Relaxed point defects in W3O8Zn3 (R3m)

Each is one defect in a periodic cell, named by the atoms that it adds and removes. Nearby atoms may have rearranged, and its site needn't be the most stable one. Unless it was free, the lattice is the bulk crystal's, which may come from another functional.

One interstitial W atom (O48W19Zn18, charge -3, atomic moments summing to 0.9 μB), loosely relaxed in r2SCAN:
85
Lattice="-2.8887 -8.3389 5.3732 -8.666 1.6678 5.3732 -8.666 -1.6678 -5.3732" pbc="T T T"
Zn -8.702 -1.706 -5.275
W -8.641 -3.619 -2.787
O -8.648 -1.695 -2.025
O -5.751 -1.582 -1.516
O -11.513 -1.612 -1.374
O -9.918 -4.23 -1.252
O -7.354 -4.304 -1.243
Zn -11.503 -3.371 -0.644
Zn -6.943 -2.589 -0.283
Zn -5.868 -0.093 0.109
Zn -11.45 -0.035 0.061
Zn -14.445 -5.111 0.153
Zn -8.696 -4.956 0.195
Zn -11.523 -6.695 0.439
Zn -3.05 -1.86 0.385
Zn -14.347 -1.625 0.41
Zn -8.738 -1.66 0.711
O -8.627 -8.263 1.057
O -5.799 -3.353 1.224
O -14.439 -3.441 1.322
O -11.582 -3.308 1.299
O -1.411 -0.915 1.315
O -15.905 -0.807 1.298
O -12.846 -0.686 1.324
O -11.561 -8.43 1.35
O -13.13 -6.014 1.367
O -4.457 -0.875 1.427
O -15.844 -5.905 1.465
O -10.082 -5.78 1.483
O -7.287 -5.776 1.487
O -10.21 -0.753 1.523
O -2.867 -3.439 1.619
O -8.714 -3.481 1.727
O -7.101 -0.758 1.696
W -13.201 -9.19 2.5
W -9.896 -9.073 2.474
W -7.383 -9.011 2.524
W -15.692 -9.18 2.588
W -14.461 -7.046 2.567
W -8.685 -6.896 2.605
W -15.976 -4.143 2.634
W -12.868 -4.273 2.658
W -7.021 -4.081 2.716
W -4.508 -4.075 2.685
W -18.547 -4.044 2.675
W -5.757 -1.939 2.728
W -10.347 -4.034 2.792
W -11.554 -1.796 2.805
W -13.981 -2.422 3.281
O -11.471 0.184 3.65
O -14.48 -5.305 3.76
O -8.687 -5.065 3.843
O -2.854 -5.008 3.782
O -5.747 -0.024 3.794
O -15.733 -7.725 4.034
O -13.101 -7.716 3.959
O -9.983 -7.679 3.996
O -7.418 -7.63 4.048
O -4.157 -7.542 4.038
O -17.287 -4.869 4.056
O -5.764 -4.907 4.095
O -4.429 -2.628 4.145
O -8.665 0.172 4.051
O -11.614 -4.904 4.179
O -10.205 -2.573 4.215
O -7.057 -2.628 4.177
Zn -5.808 -6.759 4.521
Zn -17.248 -6.699 4.503
Zn -11.558 -6.773 4.565
O -12.582 -1.761 4.612
Zn -8.618 -1.639 4.624
Zn -11.653 -3.295 5.517
Zn -14.433 -4.923 5.8
Zn -8.704 -5.044 5.864
O -5.834 -6.815 6.439
O -11.468 -6.666 6.497
O -8.612 -1.748 6.547
O -8.66 -6.802 6.814
O -14.381 -6.679 6.776
O -10.167 -4.121 6.828
O -12.928 -4.128 6.87
W -10.27 -7.364 8.036
W -12.765 -7.326 7.971
W -11.498 -5.201 7.986
O -10.229 -5.89 9.452

One interstitial O atom (O49W18Zn18, charge +2), loosely relaxed in r2SCAN:
85
Lattice="-2.8887 -8.3389 5.3732 -8.666 1.6678 5.3732 -8.666 -1.6678 -5.3732" pbc="T T T"
Zn -8.769 -1.793 -5.181
O -10.048 -2.484 -3.802
W -8.563 -3.449 -2.664
O -10.047 -4.254 -1.568
O -8.67 -1.602 -1.571
O -7.282 -4.154 -1.325
O -11.568 -1.469 -1.28
O -5.797 -1.432 -1.309
Zn -11.566 -3.331 -0.888
Zn -5.683 -3.241 -0.768
Zn -14.491 -5.005 0.11
Zn -8.669 -4.996 0.071
Zn -14.477 -1.624 0.439
Zn -11.587 -6.695 0.461
Zn -2.901 -1.664 0.515
Zn -8.654 -1.611 0.477
O -8.686 -8.309 1.12
O -11.612 -3.347 1.052
O -5.716 -3.332 1.138
O -17.205 -3.12 1.238
O -8.681 -3.413 1.346
O -10.066 -5.781 1.393
O -7.277 -5.775 1.391
O -10.224 -0.793 1.409
O -11.587 -8.426 1.471
O -13.063 -5.781 1.495
O -15.771 -5.718 1.525
O -2.866 -3.395 1.524
O -14.431 -3.347 1.506
O -12.994 -0.77 1.475
O -7.154 -0.793 1.485
O -4.395 -0.78 1.503
O -15.924 -0.78 1.601
W -10.292 -4.073 2.491
W -11.61 -1.852 2.504
W -9.933 -8.976 2.638
W -7.442 -9.009 2.626
W -8.663 -6.852 2.59
W -12.811 -4.071 2.565
W -7.015 -4.061 2.581
W -4.51 -4.064 2.65
W -5.775 -1.894 2.627
W -15.702 -9.038 2.659
W -13.203 -9.018 2.669
W -14.45 -6.873 2.663
W -16.015 -3.981 2.659
O -8.678 -4.959 3.563
O -10.128 -2.458 3.577
O -11.605 -0.042 3.74
O -14.4 -4.962 3.769
O -2.941 -5.024 3.813
O -5.783 -0.033 3.791
O -11.505 -4.855 3.905
O -7.388 -7.542 4.045
O -5.804 -4.841 4.04
O -12.831 -2.565 3.961
O -7.1 -2.592 4.009
O -4.297 -7.676 4.103
O -15.786 -7.547 4.07
O -13.14 -7.537 4.089
O -9.968 -7.502 4.05
O -17.258 -4.752 4.055
O -4.501 -2.596 4.062
O -8.742 0.007 4.073
Zn -17.453 -6.646 4.485
Zn -5.825 -6.646 4.625
Zn -11.547 -6.638 4.671
Zn -8.741 -1.88 4.735
Zn -11.623 -3.363 5.436
Zn -14.493 -8.269 5.494
Zn -8.676 -8.274 5.515
Zn -14.417 -5.009 5.874
O -9.776 -3.327 5.886
Zn -8.748 -4.953 6.123
O -11.525 -6.653 6.617
O -5.79 -6.645 6.553
O -8.697 -6.772 6.911
O -14.44 -6.737 6.866
O -12.815 -4.16 6.861
O -9.789 -4.501 7.863
W -9.842 -2.531 7.855
W -12.84 -7.459 8.037
W -10.347 -7.47 8.101
W -11.592 -5.288 8.178
O -10.335 -6.13 9.635

One interstitial O atom (O49W18Zn18, charge -2), loosely relaxed in r2SCAN:
85
Lattice="-2.8887 -8.3389 5.3732 -8.666 1.6678 5.3732 -8.666 -1.6678 -5.3732" pbc="T T T"
Zn -8.765 -1.827 -5.17
O -10.083 -2.449 -3.816
W -8.576 -3.48 -2.656
O -8.69 -1.574 -1.571
O -9.979 -4.308 -1.368
O -11.579 -1.483 -1.282
O -5.803 -1.434 -1.322
O -7.314 -4.181 -1.201
Zn -11.538 -3.36 -0.9
Zn -5.698 -3.261 -0.82
Zn -14.473 -5.013 0.102
Zn -8.694 -5.012 0.086
Zn -14.501 -1.624 0.449
Zn -11.607 -6.684 0.477
Zn -2.894 -1.671 0.485
Zn -8.668 -1.62 0.469
O -11.605 -3.357 1.037
O -8.702 -8.291 1.093
O -5.704 -3.329 1.107
O -17.086 -3.049 1.187
O -10.063 -5.801 1.386
O -7.264 -5.795 1.387
O -14.386 -3.384 1.389
O -8.664 -3.383 1.372
O -10.237 -0.793 1.36
O -7.138 -0.804 1.448
O -13.01 -0.736 1.426
O -11.597 -8.406 1.491
O -13.087 -5.809 1.47
O -15.725 -5.74 1.515
O -2.846 -3.4 1.482
O -4.39 -0.768 1.465
O -15.926 -0.709 1.521
W -18.357 -4.049 2.419
W -10.316 -4.033 2.514
W -11.619 -1.888 2.496
W -9.934 -8.984 2.614
W -7.458 -9.01 2.598
W -8.679 -6.847 2.575
W -12.781 -4.057 2.577
W -7.019 -4.057 2.551
W -4.511 -4.075 2.64
W -5.756 -1.911 2.603
W -15.706 -9.038 2.656
W -13.21 -9.021 2.666
W -14.452 -6.869 2.658
W -15.941 -3.93 2.652
O -8.664 -4.961 3.523
O -11.642 -0.028 3.726
O -14.375 -4.977 3.78
O -10.287 -2.468 3.786
O -5.787 -0.044 3.774
O -3.113 -5.099 3.895
O -9.978 -7.501 4.048
O -7.392 -7.538 4.041
O -17.204 -4.751 4.012
O -11.508 -4.807 4.02
O -5.835 -4.838 4.029
O -12.837 -2.581 4.013
O -7.079 -2.601 3.994
O -4.318 -7.726 4.138
O -15.803 -7.547 4.081
O -13.147 -7.538 4.097
O -4.493 -2.606 4.064
O -8.768 -0.009 4.131
Zn -17.495 -6.618 4.426
Zn -5.814 -6.641 4.606
Zn -11.553 -6.608 4.656
Zn -8.722 -1.904 4.689
Zn -11.486 -3.307 5.439
Zn -14.506 -8.278 5.491
Zn -8.686 -8.272 5.5
Zn -14.386 -4.99 5.861
O -9.595 -3.324 5.927
Zn -8.74 -4.969 6.28
O -5.803 -6.643 6.544
O -11.542 -6.674 6.61
O -14.452 -6.726 6.84
O -8.711 -6.789 6.909
O -12.798 -4.159 6.851
O -9.908 -4.485 7.894
W -12.843 -7.486 8.037
W -10.396 -7.488 8.11
W -11.633 -5.291 8.194
O -10.349 -6.15 9.644

One interstitial O atom (O49W18Zn18, charge -4), loosely relaxed in r2SCAN:
85
Lattice="-2.8887 -8.3389 5.3732 -8.666 1.6678 5.3732 -8.666 -1.6678 -5.3732" pbc="T T T"
Zn -8.567 -1.667 -5.188
O -10.045 -2.506 -3.878
W -8.662 -3.591 -2.763
O -8.699 -1.696 -1.583
O -7.331 -4.309 -1.369
O -11.561 -1.479 -1.372
O -9.956 -4.288 -1.327
O -5.835 -1.51 -1.24
Zn -5.747 -3.376 -0.869
Zn -11.525 -3.289 -0.846
Zn -8.601 -5.062 0.11
Zn -14.447 -5.02 0.071
Zn -5.87 -0.008 0.184
Zn -11.503 -6.708 0.445
Zn -8.656 -1.679 0.522
Zn -14.452 -1.643 0.468
Zn -2.885 -1.707 0.577
O -5.773 -3.373 1.12
O -11.518 -3.247 1.088
O -8.638 -8.387 1.236
O -13.038 -5.822 1.285
O -14.472 -3.431 1.303
O -10.012 -5.812 1.385
O -8.635 -3.46 1.411
O -11.55 -8.426 1.461
O -2.9 -3.447 1.485
O -15.984 -0.809 1.489
O -7.121 -0.812 1.494
O -4.399 -0.844 1.485
O -7.335 -5.782 1.552
O -11.532 0.104 1.558
O -13.408 -1.047 2.01
O -9.679 -1.064 2.079
W -14.437 -6.911 2.427
W -16.073 -4.078 2.51
W -12.778 -4.058 2.521
W -15.674 -9.077 2.558
W -13.212 -9.078 2.568
W -18.57 -4.081 2.594
W -10.344 -4.068 2.591
W -7.039 -4.07 2.62
W -4.536 -4.076 2.637
W -5.777 -1.917 2.621
W -11.557 -1.776 2.618
W -9.933 -9.038 2.698
W -8.737 -6.939 2.709
W -7.351 -9.141 2.754
O -14.434 -5.023 3.334
O -8.717 -5.006 3.759
O -2.849 -5.008 3.765
O -5.742 -0.007 3.764
O -15.784 -7.56 3.874
O -13.111 -7.564 3.889
O -11.59 -4.864 4.037
O -17.291 -4.848 4.001
O -12.851 -2.654 4.012
O -7.099 -2.589 4.046
O -4.452 -2.585 4.048
O -11.556 -0.056 3.997
O -5.791 -4.873 4.059
O -10.318 -2.648 4.06
O -8.593 0.179 4.139
O -18.797 -7.571 4.163
O -10.08 -7.592 4.172
O -7.537 -7.594 4.214
O -4.017 -7.591 4.218
Zn -5.78 -6.786 4.374
Zn -8.733 -1.69 4.459
Zn -17.23 -6.617 4.679
Zn -11.644 -6.632 4.666
Zn -14.457 -7.174 5.308
Zn -11.625 -3.417 5.483
Zn -8.728 -5.042 5.797
Zn -14.45 -5.095 6.176
O -5.769 -6.773 6.391
O -8.705 -1.659 6.451
O -11.59 -6.714 6.609
O -7.208 -4.159 6.681
O -8.67 -6.75 6.822
O -10.194 -4.132 6.795
O -12.886 -4.105 6.916
O -14.441 -6.154 7.94
W -12.866 -7.466 8.137
W -10.284 -7.36 8.066
W -11.491 -5.267 8.085

One interstitial O atom (O49W18Zn18, charge +1, atomic moments summing to 0.9 μB), loosely relaxed in r2SCAN:
85
Lattice="-2.8887 -8.3389 5.3732 -8.666 1.6678 5.3732 -8.666 -1.6678 -5.3732" pbc="T T T"
Zn -8.774 -1.799 -5.177
O -10.05 -2.487 -3.793
W -8.557 -3.451 -2.663
O -10.052 -4.251 -1.568
O -8.667 -1.598 -1.573
O -7.276 -4.146 -1.31
O -11.569 -1.465 -1.27
O -5.797 -1.426 -1.307
Zn -11.572 -3.331 -0.898
Zn -5.67 -3.237 -0.775
Zn -14.489 -5.007 0.11
Zn -8.677 -4.994 0.074
Zn -14.476 -1.627 0.429
Zn -11.593 -6.697 0.462
Zn -2.896 -1.672 0.508
Zn -8.652 -1.609 0.478
O -11.624 -3.351 1.039
O -8.691 -8.305 1.112
O -5.715 -3.336 1.13
O -17.216 -3.12 1.24
O -8.679 -3.408 1.335
O -10.068 -5.791 1.385
O -7.281 -5.776 1.38
O -10.219 -0.793 1.395
O -11.584 -8.43 1.471
O -13.08 -5.793 1.463
O -15.772 -5.719 1.529
O -2.855 -3.398 1.521
O -14.445 -3.349 1.477
O -13.007 -0.762 1.464
O -7.147 -0.798 1.478
O -4.39 -0.779 1.486
O -15.917 -0.776 1.601
W -10.306 -4.052 2.485
W -11.604 -1.863 2.493
W -9.928 -8.971 2.638
W -7.447 -9.011 2.618
W -8.669 -6.85 2.585
W -12.818 -4.069 2.571
W -7.019 -4.058 2.576
W -4.509 -4.062 2.644
W -5.77 -1.903 2.621
W -15.697 -9.037 2.658
W -13.21 -9.019 2.67
W -14.45 -6.871 2.661
W -16.004 -3.967 2.661
O -8.677 -4.96 3.552
O -10.16 -2.456 3.644
O -11.615 -0.034 3.735
O -14.407 -4.968 3.77
O -2.942 -5.028 3.813
O -5.781 -0.037 3.782
O -11.51 -4.839 3.938
O -7.387 -7.538 4.041
O -5.807 -4.837 4.04
O -12.829 -2.565 3.974
O -7.093 -2.596 4.018
O -4.295 -7.684 4.122
O -15.783 -7.55 4.079
O -13.143 -7.538 4.095
O -9.968 -7.5 4.055
O -17.249 -4.747 4.063
O -4.504 -2.601 4.067
O -8.747 0.009 4.096
Zn -17.455 -6.648 4.476
Zn -5.821 -6.643 4.615
Zn -11.55 -6.627 4.665
Zn -8.732 -1.883 4.734
Zn -11.6 -3.352 5.428
Zn -14.494 -8.271 5.498
Zn -8.672 -8.272 5.515
Zn -14.404 -5 5.876
O -9.752 -3.337 5.913
Zn -8.741 -4.964 6.14
O -5.791 -6.643 6.546
O -11.528 -6.661 6.615
O -8.695 -6.777 6.904
O -14.446 -6.735 6.858
O -12.808 -4.152 6.852
O -9.766 -4.497 7.89
W -9.84 -2.537 7.863
W -12.841 -7.46 8.039
W -10.357 -7.479 8.102
W -11.596 -5.297 8.177
O -10.337 -6.137 9.641

One interstitial O atom (O49W18Zn18, charge -1, atomic moments summing to 0.9 μB), loosely relaxed in r2SCAN:
85
Lattice="-2.8887 -8.3389 5.3732 -8.666 1.6678 5.3732 -8.666 -1.6678 -5.3732" pbc="T T T"
Zn -8.764 -1.827 -5.175
O -10.072 -2.467 -3.818
W -8.562 -3.464 -2.653
O -8.672 -1.586 -1.582
O -10.036 -4.286 -1.489
O -11.562 -1.471 -1.282
O -5.798 -1.429 -1.32
O -7.297 -4.173 -1.24
Zn -11.563 -3.339 -0.898
Zn -5.693 -3.249 -0.805
Zn -14.492 -5.004 0.11
Zn -8.696 -4.976 0.083
Zn -11.59 -6.681 0.469
Zn -2.891 -1.672 0.489
Zn -14.481 -1.63 0.452
Zn -8.667 -1.615 0.471
O -11.61 -3.346 1.032
O -8.694 -8.296 1.095
O -5.707 -3.333 1.119
O -17.197 -3.116 1.232
O -13.093 -5.803 1.442
O -10.058 -5.788 1.373
O -7.267 -5.783 1.39
O -14.447 -3.379 1.428
O -8.667 -3.389 1.357
O -10.218 -0.774 1.379
O -12.997 -0.727 1.418
O -11.588 -8.416 1.468
O -15.76 -5.738 1.524
O -2.836 -3.385 1.526
O -7.148 -0.802 1.464
O -4.393 -0.78 1.47
O -15.925 -0.74 1.537
W -18.474 -4.201 2.498
W -10.324 -4.03 2.512
W -11.614 -1.878 2.496
W -9.925 -8.978 2.613
W -7.454 -9.006 2.599
W -14.446 -6.867 2.65
W -8.678 -6.846 2.571
W -12.795 -4.052 2.568
W -7.02 -4.056 2.564
W -4.506 -4.063 2.641
W -5.77 -1.906 2.614
W -15.696 -9.043 2.654
W -13.204 -9.02 2.655
W -16.008 -3.96 2.669
O -8.669 -4.962 3.541
O -11.625 -0.011 3.725
O -14.397 -4.968 3.769
O -2.951 -5.035 3.817
O -10.287 -2.469 3.788
O -5.779 -0.043 3.779
O -9.975 -7.503 4.045
O -7.393 -7.534 4.037
O -11.528 -4.804 4.002
O -5.809 -4.837 4.036
O -12.845 -2.57 4.002
O -7.1 -2.599 4.012
O -4.294 -7.688 4.125
O -15.78 -7.551 4.073
O -13.136 -7.536 4.082
O -17.23 -4.744 4.082
O -4.504 -2.601 4.067
O -8.759 -0.007 4.092
Zn -17.46 -6.646 4.46
Zn -11.547 -6.6 4.643
Zn -5.819 -6.644 4.602
Zn -8.751 -1.911 4.725
Zn -11.558 -3.31 5.426
Zn -14.485 -8.266 5.49
Zn -8.678 -8.28 5.499
Zn -14.389 -4.976 5.865
O -9.714 -3.375 5.964
Zn -8.733 -4.985 6.202
O -5.799 -6.647 6.538
O -11.521 -6.66 6.603
O -14.44 -6.714 6.848
O -8.697 -6.799 6.896
O -12.797 -4.151 6.863
O -9.748 -4.519 7.943
W -12.837 -7.454 8.027
W -10.364 -7.486 8.1
W -11.59 -5.304 8.186
O -10.34 -6.159 9.645

One interstitial O atom (O49W18Zn18, charge -3, atomic moments summing to 0.9 μB), loosely relaxed in r2SCAN:
85
Lattice="-2.8887 -8.3389 5.3732 -8.666 1.6678 5.3732 -8.666 -1.6678 -5.3732" pbc="T T T"
Zn -8.773 -1.821 -5.197
O -10.088 -2.445 -3.845
W -8.589 -3.523 -2.646
O -8.684 -1.586 -1.589
O -10.006 -4.29 -1.362
O -11.565 -1.478 -1.289
O -5.791 -1.442 -1.336
O -7.325 -4.175 -1.15
Zn -11.557 -3.343 -0.897
Zn -5.712 -3.266 -0.823
Zn -14.488 -4.998 0.111
Zn -8.708 -4.978 0.111
Zn -11.587 -6.681 0.454
Zn -2.884 -1.665 0.467
Zn -14.511 -1.634 0.461
Zn -8.671 -1.625 0.455
O -11.61 -3.35 1.041
O -8.696 -8.296 1.086
O -5.723 -3.327 1.115
O -17.128 -3.135 1.225
O -10.07 -5.8 1.403
O -7.27 -5.788 1.416
O -14.402 -3.393 1.396
O -8.675 -3.375 1.396
O -10.235 -0.792 1.351
O -7.122 -0.828 1.404
O -13.004 -0.735 1.416
O -11.592 -8.396 1.479
O -13.077 -5.811 1.451
O -15.733 -5.745 1.511
O -2.873 -3.367 1.499
O -4.385 -0.785 1.47
O -15.947 -0.721 1.498
W -18.487 -4.122 2.502
W -10.324 -4.031 2.522
W -11.611 -1.874 2.495
W -15.7 -9.041 2.647
W -13.206 -9.03 2.645
W -9.93 -9.002 2.601
W -7.448 -9.006 2.587
W -14.449 -6.872 2.645
W -8.682 -6.858 2.574
W -12.801 -4.054 2.574
W -7.023 -4.05 2.571
W -4.517 -4.056 2.627
W -5.777 -1.904 2.609
W -15.981 -3.939 2.699
W -7.485 0.826 2.731
O -8.671 -4.969 3.541
O -11.634 -0.011 3.719
O -14.376 -4.983 3.784
O -2.956 -4.996 3.825
O -10.288 -2.463 3.787
O -5.766 -0.055 3.781
O -9.982 -7.52 4.036
O -7.396 -7.542 4.038
O -11.528 -4.812 4.008
O -5.809 -4.835 4.037
O -12.842 -2.569 4.006
O -7.098 -2.597 4.016
O -4.293 -7.653 4.089
O -15.776 -7.555 4.076
O -13.131 -7.543 4.075
O -17.219 -4.723 4.1
O -4.501 -2.595 4.063
O -8.776 -0.015 4.149
Zn -17.467 -6.635 4.428
Zn -11.546 -6.612 4.648
Zn -5.817 -6.65 4.588
Zn -8.752 -1.911 4.737
Zn -11.557 -3.317 5.441
Zn -14.486 -8.267 5.488
Zn -8.681 -8.288 5.491
Zn -14.404 -4.976 5.858
O -9.717 -3.385 5.957
Zn -8.737 -4.973 6.264
O -5.803 -6.645 6.529
O -11.502 -6.664 6.596
O -14.451 -6.713 6.825
O -12.858 -4.116 6.83
O -8.674 -6.81 6.87
W -12.806 -7.458 8.031
O -9.689 -4.535 7.987
W -11.549 -5.234 8.151
O -10.351 -6.157 9.637

Zn in place of one W atom (O48W17Zn19, charge -2, atomic moments summing to 1.9 μB), loosely relaxed in r2SCAN:
84
Lattice="-2.8887 -8.3389 5.3732 -8.666 1.6678 5.3732 -8.666 -1.6678 -5.3732" pbc="T T T"
Zn -8.636 -1.684 -5.231
O -10.047 -2.469 -3.886
W -8.661 -3.56 -2.729
O -8.739 -1.689 -1.57
O -5.801 -1.511 -1.438
O -9.969 -4.257 -1.299
O -7.36 -4.259 -1.294
O -11.578 -1.499 -1.301
Zn -11.551 -3.324 -0.778
Zn -5.773 -3.277 -0.834
Zn -5.684 -0.054 0.014
Zn -14.443 -4.996 0.136
Zn -8.644 -5.014 0.141
Zn -11.597 0.006 0.175
Zn -11.595 -6.663 0.455
Zn -8.634 -1.669 0.485
Zn -2.851 -1.686 0.468
Zn -14.431 -1.636 0.556
O -5.77 -3.356 1.132
O -11.559 -3.364 1.155
O -8.653 -8.352 1.279
O -11.659 -8.409 1.388
O -10.1 -5.737 1.363
O -7.11 -0.802 1.45
O -4.383 -0.808 1.443
O -15.831 -5.791 1.463
O -13.097 -5.797 1.478
O -7.3 -5.791 1.483
O -14.449 -3.418 1.482
O -8.659 -3.415 1.489
O -2.879 -3.422 1.474
O -12.86 -0.898 1.466
O -15.972 -0.793 1.492
O -10.128 -0.83 1.498
W -15.709 -9.063 2.627
W -13.214 -9.055 2.628
W -14.472 -6.898 2.636
W -18.569 -4.059 2.64
W -16.087 -4.057 2.642
W -12.803 -4.062 2.649
W -10.313 -4.087 2.637
W -7.02 -4.07 2.635
W -4.528 -4.066 2.629
W -11.527 -1.916 2.644
W -5.768 -1.907 2.617
W -10.045 -8.946 2.673
W -8.831 -6.849 2.669
Zn -12.92 0.789 2.707
O -2.886 -5.005 3.747
O -14.458 -5.011 3.769
O -8.667 -4.949 3.803
O -11.362 -0.11 3.83
O -5.76 -0.019 3.75
O -7.363 -7.569 3.925
O -15.783 -7.59 4.064
O -13.189 -7.595 4.075
O -4.174 -7.607 4.076
O -17.327 -4.857 4.072
O -11.573 -4.838 4.096
O -5.758 -4.844 4.074
O -12.847 -2.581 4.077
O -10.226 -2.629 4.088
O -7.063 -2.583 4.064
O -4.462 -2.592 4.061
O -8.589 0.157 4.087
O -10.025 -7.557 4.199
Zn -5.818 -6.712 4.542
Zn -11.626 -6.664 4.61
Zn -8.665 -1.674 4.578
Zn -17.333 -6.662 4.748
Zn -11.548 -3.34 5.518
Zn -8.665 -5.017 5.845
Zn -14.463 -5.042 5.936
O -11.519 -6.668 6.536
O -5.799 -6.667 6.511
O -8.659 -1.667 6.524
O -14.307 -6.775 6.837
O -8.646 -6.775 6.804
O -10.163 -4.132 6.849
O -12.916 -4.142 6.854
W -12.752 -7.414 8.018
W -10.264 -7.394 8.002
W -11.526 -5.248 8.021
O -10.212 -5.923 9.45

Zn in place of one W atom (O48W17Zn19, charge -4), loosely relaxed in r2SCAN:
84
Lattice="-2.8887 -8.3389 5.3732 -8.666 1.6678 5.3732 -8.666 -1.6678 -5.3732" pbc="T T T"
O -10.042 -2.47 -3.866
W -8.658 -3.558 -2.726
O -8.73 -1.735 -1.505
O -5.876 -1.467 -1.507
O -11.528 -1.524 -1.358
O -9.964 -4.259 -1.307
O -7.339 -4.252 -1.303
Zn -5.766 -3.218 -0.857
Zn -11.532 -3.314 -0.753
Zn -5.631 -0.061 -0.001
Zn -14.419 -4.999 0.143
Zn -8.589 -4.985 0.112
Zn -17.308 -0.079 0.09
Zn -11.605 -0.025 0.171
Zn -11.601 -6.66 0.442
Zn -8.644 -1.685 0.523
Zn -2.843 -1.669 0.467
Zn -14.45 -1.624 0.569
O -5.77 -3.343 1.126
O -11.643 -8.471 1.197
O -10.052 -5.713 1.206
O -11.553 -3.397 1.175
O -8.786 -8.274 1.328
O -12.881 -0.88 1.438
O -4.378 -0.805 1.435
O -15.816 -5.773 1.462
O -13.092 -5.792 1.458
O -7.327 -5.779 1.515
O -14.452 -3.413 1.482
O -8.654 -3.424 1.53
O -2.868 -3.408 1.471
O -15.992 -0.763 1.515
O -10.14 -0.839 1.509
O -7.115 -0.821 1.467
W -15.704 -9.007 2.645
W -13.1 -9.028 2.63
W -10.287 -4.187 2.645
W -18.558 -4.062 2.637
W -16.081 -4.059 2.634
W -4.52 -4.06 2.621
W -5.752 -1.897 2.621
W -10.201 -8.861 2.7
W -14.461 -6.906 2.67
W -8.979 -6.754 2.703
W -12.797 -4.072 2.675
W -7.006 -4.063 2.655
W -11.558 -1.941 2.662
Zn -12.998 0.82 2.654
O -2.883 -5.005 3.723
O -7.418 -7.523 3.849
O -14.469 -5.001 3.787
O -11.39 -0.1 3.829
O -5.76 -0.017 3.754
O -8.615 -4.921 3.869
O -4.21 -7.617 4.047
O -15.789 -7.559 4.139
O -17.315 -4.865 4.061
O -5.732 -4.848 4.076
O -10.199 -2.653 4.056
O -12.872 -2.589 4.133
O -7.032 -2.571 4.082
O -4.438 -2.59 4.056
O -8.593 0.135 4.056
O -13.235 -7.586 4.157
O -11.61 -4.811 4.165
O -10.008 -7.572 4.313
Zn -11.632 -6.665 4.538
Zn -5.863 -6.726 4.551
Zn -8.663 -1.697 4.564
Zn -17.361 -6.659 4.798
Zn -11.537 -3.317 5.518
Zn -8.646 -5.017 5.879
Zn -14.488 -5.035 5.954
O -11.533 -6.669 6.514
O -5.768 -6.647 6.523
O -8.654 -1.664 6.512
O -14.336 -6.766 6.842
O -8.654 -6.789 6.763
O -10.161 -4.129 6.847
O -12.929 -4.139 6.855
W -12.77 -7.423 7.999
W -10.255 -7.39 7.976
W -11.537 -5.253 8.007
O -10.211 -5.931 9.426

Zn in place of one W atom (O48W17Zn19, charge -1, atomic moments summing to 0.9 μB), loosely relaxed in r2SCAN:
84
Lattice="-2.8887 -8.3389 5.3732 -8.666 1.6678 5.3732 -8.666 -1.6678 -5.3732" pbc="T T T"
Zn -8.633 -1.681 -5.223
O -10.028 -2.459 -3.89
W -8.657 -3.557 -2.719
O -8.717 -1.657 -1.592
O -5.822 -1.5 -1.467
O -9.965 -4.254 -1.29
O -7.359 -4.257 -1.285
O -11.584 -1.503 -1.3
Zn -11.558 -3.329 -0.777
Zn -5.772 -3.275 -0.834
Zn -5.701 -0.046 0
Zn -14.452 -4.992 0.133
Zn -8.648 -5.015 0.147
Zn -11.601 0.004 0.177
Zn -11.613 -6.649 0.453
Zn -8.641 -1.675 0.489
Zn -2.841 -1.686 0.482
Zn -14.419 -1.647 0.549
O -5.772 -3.359 1.129
O -11.558 -3.366 1.158
O -8.644 -8.364 1.298
O -10.101 -5.776 1.42
O -7.103 -0.79 1.415
O -4.389 -0.811 1.426
O -11.622 -8.384 1.456
O -15.836 -5.79 1.465
O -13.101 -5.797 1.48
O -7.309 -5.822 1.498
O -14.45 -3.419 1.487
O -8.666 -3.43 1.479
O -2.877 -3.42 1.486
O -12.861 -0.896 1.473
O -15.943 -0.774 1.508
O -10.125 -0.829 1.498
W -15.704 -9.07 2.614
W -13.241 -9.063 2.629
W -10.02 -8.952 2.649
W -14.478 -6.903 2.628
W -8.818 -6.868 2.646
W -18.572 -4.059 2.649
W -10.319 -4.074 2.646
W -7.023 -4.069 2.632
W -4.528 -4.068 2.628
W -11.52 -1.914 2.649
W -5.772 -1.906 2.609
W -16.082 -4.058 2.653
W -12.804 -4.062 2.652
Zn -12.875 0.77 2.73
O -5.757 -0.019 3.739
O -14.457 -5.017 3.774
O -8.68 -4.985 3.783
O -2.887 -5.006 3.763
O -11.352 -0.11 3.842
O -7.379 -7.561 3.901
O -15.785 -7.599 4.059
O -13.201 -7.603 4.07
O -4.167 -7.604 4.077
O -10.094 -7.526 4.072
O -17.331 -4.856 4.087
O -11.574 -4.831 4.103
O -5.766 -4.843 4.068
O -12.847 -2.574 4.075
O -10.223 -2.628 4.093
O -7.07 -2.585 4.056
O -4.471 -2.592 4.056
O -8.578 0.162 4.092
Zn -5.817 -6.711 4.533
Zn -11.675 -6.643 4.636
Zn -8.662 -1.669 4.59
Zn -17.321 -6.667 4.738
Zn -11.55 -3.33 5.524
Zn -14.452 -5.044 5.935
Zn -8.67 -5.012 5.852
O -11.512 -6.669 6.542
O -5.797 -6.671 6.498
O -8.657 -1.663 6.538
O -14.302 -6.775 6.842
O -8.647 -6.79 6.771
O -12.911 -4.146 6.859
O -10.161 -4.129 6.859
W -12.746 -7.419 8.023
W -10.254 -7.393 8.002
W -11.519 -5.244 8.024
O -10.209 -5.92 9.462
